Relaxed structures from a DFT study of the Lomer edge dislocation in ZnTe (F-43m)

They can include metastable forms and reference structures, such as a clean host or a free molecule. Learned potentials proposed many of the starting structures, and made any amorphous part.

A clean dipole's atoms and cell (140 Te and 140 Zn atoms), relaxed in r2SCAN:
280
Lattice="22.6998 -21.656 -2.1607 20.9948 21.656 2.161 0 0 8.6483" pbc="T T T"
Zn 22.775 -20.918 -0.006
Te 20.668 -19.343 -0.006
Zn 18.878 -14.698 -0.007
Zn 23.214 -14.694 -0.006
Zn 27.555 -14.686 -0.006
Te 21.06 -13.174 -0.007
Te 16.763 -13.136 -0.004
Te 25.404 -13.122 -0.006
Te 29.779 -13.133 -0.006
Zn 18.912 -8.678 -0.008
Zn 14.551 -8.612 -0.007
Zn 23.294 -8.567 -0.007
Zn 10.201 -8.547 -0.009
Zn 32.125 -8.526 -0.007
Zn 27.643 -8.384 -0.007
Te 12.381 -7.162 -0.008
Te 16.75 -7.209 -0.008
Te 21.068 -7.159 -0.007
Te 8.116 -6.973 -0.008
Te 34.389 -7.008 -0.007
Te 25.386 -6.892 -0.007
Te 29.888 -6.806 -0.007
Zn 14.081 -2.87 -0.007
Zn 18.607 -2.794 -0.007
Zn 26.422 -2.483 -0.007
Zn 6.223 -2.368 -0.007
Zn 10.527 -2.414 -0.007
Zn 22.534 -2.372 -0.007
Zn 37.036 -2.393 -0.007
Zn 41.338 -2.379 -0.007
Zn 32.638 -2.149 -0.007
Te 16.353 -1.491 -0.007
Te 8.372 -0.878 -0.008
Te 12.555 -0.885 -0.008
Te 4.119 -0.788 -0.007
Te 20.275 -0.82 -0.008
Te 34.942 -0.762 -0.007
Te 39.221 -0.808 -0.007
Te 24.475 -0.577 -0.007
Te 30.536 -0.525 -0.008
Zn 31.187 1.357 1.598
Zn 20.958 -5.667 2.148
Zn 34.484 -5.444 2.145
Te 22.914 -3.911 2.149
Te 32.286 -3.783 2.119
Zn 35.29 0.77 2.122
Te 29.308 3.033 2.093
Zn 22.676 7.214 2.138
Zn 31.32 7.31 2.144
Te 20.45 8.605 2.148
Zn 20.865 -17.803 2.156
Zn 25.153 -17.804 2.156
Te 18.754 -16.233 2.155
Te 23.039 -16.232 2.156
Te 27.337 -16.225 2.156
Zn 16.767 -11.623 2.157
Zn 21.128 -11.649 2.156
Zn 25.493 -11.576 2.155
Zn 29.841 -11.572 2.155
Zn 12.445 -11.485 2.156
Te 18.956 -10.168 2.157
Te 14.637 -10.094 2.156
Te 23.3 -10.093 2.156
Te 32.121 -10.109 2.154
Te 27.666 -9.959 2.153
Zn 12.276 -5.68 2.154
Zn 16.612 -5.74 2.153
Zn 8.183 -5.447 2.153
Zn 25.242 -5.339 2.161
Zn 29.819 -5.248 2.166
Te 14.462 -4.307 2.154
Te 18.763 -4.245 2.154
Te 10.315 -3.983 2.152
Te 6.059 -3.902 2.154
Te 36.758 -3.92 2.158
Te 27.347 -3.649 2.178
Zn 16.102 -0.144 2.153
Zn 8.698 0.637 2.155
Zn 19.468 0.642 2.151
Zn 4.377 0.748 2.155
Zn 39.504 0.728 2.153
Zn 23.543 0.803 2.176
Te 10.967 1.975 2.154
Te 17.095 2.185 2.153
Te 2.251 2.315 2.155
Te 6.572 2.277 2.154
Te 37.427 2.339 2.157
Te 21.333 2.435 2.153
Te 33.36 2.558 2.157
Te 25.219 2.801 2.185
Zn 14.129 6.46 2.154
Zn 9.271 6.904 2.154
Zn 18.381 6.925 2.153
Zn 35.579 7.071 2.163
Zn 26.95 7.38 2.188
Te 11.652 8.197 2.154
Te 16.096 8.338 2.153
Te 33.507 8.681 2.156
Te 24.769 8.792 2.162
Te 29.144 8.756 2.156
Zn 13.869 13.004 2.154
Zn 18.256 13.106 2.156
Zn 22.609 13.231 2.151
Zn 26.943 13.241 2.155
Te 16.062 14.612 2.155
Te 20.422 14.693 2.153
Te 24.783 14.73 2.154
Zn 22.947 19.315 2.154
Te 20.816 20.859 2.154
Zn 27.35 1.529 2.711
Zn 22.775 -20.918 4.318
Te 20.667 -19.343 4.318
Zn 18.879 -14.699 4.318
Zn 23.215 -14.694 4.317
Zn 27.555 -14.685 4.318
Te 21.06 -13.175 4.317
Te 16.762 -13.138 4.315
Te 25.404 -13.121 4.317
Te 29.778 -13.132 4.318
Zn 18.92 -8.669 4.318
Zn 14.554 -8.609 4.318
Zn 23.294 -8.566 4.317
Zn 10.203 -8.544 4.32
Zn 32.134 -8.531 4.317
Zn 27.648 -8.393 4.317
Te 12.384 -7.159 4.318
Te 16.754 -7.206 4.317
Te 21.076 -7.146 4.317
Te 8.119 -6.97 4.317
Te 34.386 -6.996 4.317
Te 25.393 -6.897 4.317
Te 29.892 -6.824 4.317
Zn 14.049 -2.876 4.316
Zn 18.552 -2.802 4.317
Zn 33.04 -2.608 4.317
Zn 6.214 -2.369 4.317
Zn 10.505 -2.423 4.317
Zn 22.421 -2.426 4.317
Zn 37.026 -2.379 4.317
Zn 41.332 -2.381 4.317
Zn 26.647 -2.132 4.317
Te 16.307 -1.492 4.317
Te 8.361 -0.877 4.316
Te 12.525 -0.89 4.316
Te 4.112 -0.788 4.317
Te 20.202 -0.82 4.317
Te 39.214 -0.805 4.317
Te 34.906 -0.735 4.317
Te 24.295 -0.633 4.317
Te 28.386 -0.172 4.317
Zn 10.471 3.267 4.317
Zn 16.462 3.723 4.316
Zn 6.724 3.816 4.317
Zn 20.85 3.938 4.316
Zn 37.588 3.886 4.317
Zn 33.342 4.118 4.316
Zn 24.95 4.332 4.317
Zn 29.241 4.455 4.316
Te 14.092 4.933 4.316
Te 8.95 5.386 4.317
Te 18.582 5.37 4.316
Te 35.536 5.531 4.316
Te 22.779 5.731 4.316
Te 31.389 5.832 4.316
Te 27.053 5.855 4.316
Zn 11.609 9.781 4.315
Zn 16.042 9.902 4.316
Zn 20.415 10.129 4.316
Zn 29.081 10.244 4.317
Zn 24.739 10.299 4.316
Te 13.807 11.434 4.317
Te 18.186 11.556 4.316
Te 31.266 11.629 4.317
Te 22.543 11.716 4.316
Te 26.928 11.73 4.316
Zn 16.212 16.157 4.318
Zn 20.571 16.226 4.316
Zn 24.893 16.257 4.316
Te 18.408 17.74 4.315
Te 22.748 17.777 4.316
Zn 27.35 1.529 5.922
Te 25.22 2.801 6.448
Zn 26.949 7.38 6.445
Zn 20.868 -17.803 6.48
Zn 25.153 -17.804 6.48
Te 18.758 -16.234 6.48
Te 23.041 -16.232 6.48
Te 27.337 -16.224 6.48
Zn 16.763 -11.629 6.478
Zn 21.128 -11.649 6.479
Zn 25.492 -11.577 6.48
Zn 29.84 -11.572 6.48
Zn 12.446 -11.489 6.479
Te 18.953 -10.171 6.477
Te 14.636 -10.096 6.478
Te 23.299 -10.093 6.479
Te 32.12 -10.109 6.481
Te 27.666 -9.96 6.481
Zn 12.277 -5.678 6.481
Zn 16.612 -5.739 6.48
Zn 20.959 -5.666 6.486
Zn 8.182 -5.446 6.481
Zn 34.484 -5.444 6.489
Zn 25.242 -5.338 6.473
Zn 29.819 -5.248 6.469
Te 14.463 -4.306 6.479
Te 18.763 -4.245 6.479
Te 10.315 -3.983 6.482
Te 6.058 -3.901 6.479
Te 22.914 -3.91 6.485
Te 36.759 -3.921 6.477
Te 32.286 -3.784 6.514
Te 27.347 -3.648 6.456
Zn 16.102 -0.145 6.48
Zn 8.698 0.636 6.478
Zn 19.468 0.642 6.482
Zn 4.377 0.747 6.479
Zn 39.504 0.728 6.481
Zn 23.543 0.803 6.457
Zn 35.29 0.77 6.512
Te 10.967 1.975 6.479
Te 17.096 2.185 6.479
Te 2.251 2.315 6.479
Te 6.572 2.276 6.479
Te 37.427 2.339 6.477
Te 21.333 2.435 6.479
Te 33.361 2.559 6.476
Te 29.309 3.033 6.54
Zn 14.13 6.46 6.478
Zn 9.271 6.906 6.478
Zn 18.382 6.925 6.479
Zn 35.578 7.07 6.47
Zn 22.676 7.214 6.495
Zn 31.32 7.31 6.489
Te 11.651 8.199 6.479
Te 16.097 8.337 6.478
Te 20.449 8.605 6.484
Te 33.507 8.68 6.476
Te 24.769 8.791 6.471
Te 29.144 8.755 6.476
Zn 13.863 13.01 6.478
Zn 18.257 13.103 6.477
Zn 22.61 13.231 6.481
Zn 26.945 13.243 6.477
Te 16.064 14.608 6.477
Te 20.423 14.693 6.479
Te 24.784 14.73 6.478
Zn 22.941 19.314 6.478
Te 20.81 20.858 6.478
Zn 31.187 1.357 7.035
Zn 10.469 3.267 8.64
Zn 16.468 3.723 8.64
Zn 6.724 3.816 8.641
Zn 20.86 3.941 8.64
Zn 37.593 3.882 8.641
Zn 33.41 4.118 8.641
Zn 25.051 4.281 8.641
Zn 29.155 4.578 8.641
Te 14.099 4.933 8.641
Te 8.95 5.386 8.64
Te 18.591 5.369 8.64
Te 35.565 5.558 8.641
Te 22.836 5.679 8.641
Te 31.406 5.813 8.641
Te 27.009 5.951 8.641
Zn 11.609 9.782 8.641
Zn 16.04 9.903 8.64
Zn 20.408 10.141 8.641
Zn 29.073 10.239 8.64
Zn 24.752 10.283 8.64
Te 13.806 11.435 8.639
Te 18.181 11.562 8.641
Te 31.263 11.622 8.64
Te 22.552 11.707 8.64
Te 26.927 11.732 8.64
Zn 16.212 16.155 8.638
Zn 20.569 16.228 8.64
Zn 24.894 16.257 8.64
Te 18.407 17.741 8.64
Te 22.748 17.777 8.64
